Relaxed crystal structures

TmFeO3 (Pnma), relaxed in r2SCAN:
{"group": "Pnma", "cell": {"a": 5.558, "b": 7.544, "c": 5.19}, "sites": [["Tm", "4c", 0.074, 0.25, 0.4779], ["Fe", "4a", 0, 0, 0], ["O", "4c", 0.4546, 0.25, 0.6216], ["O", "8d", 0.1929, 0.5618, 0.6897]]}
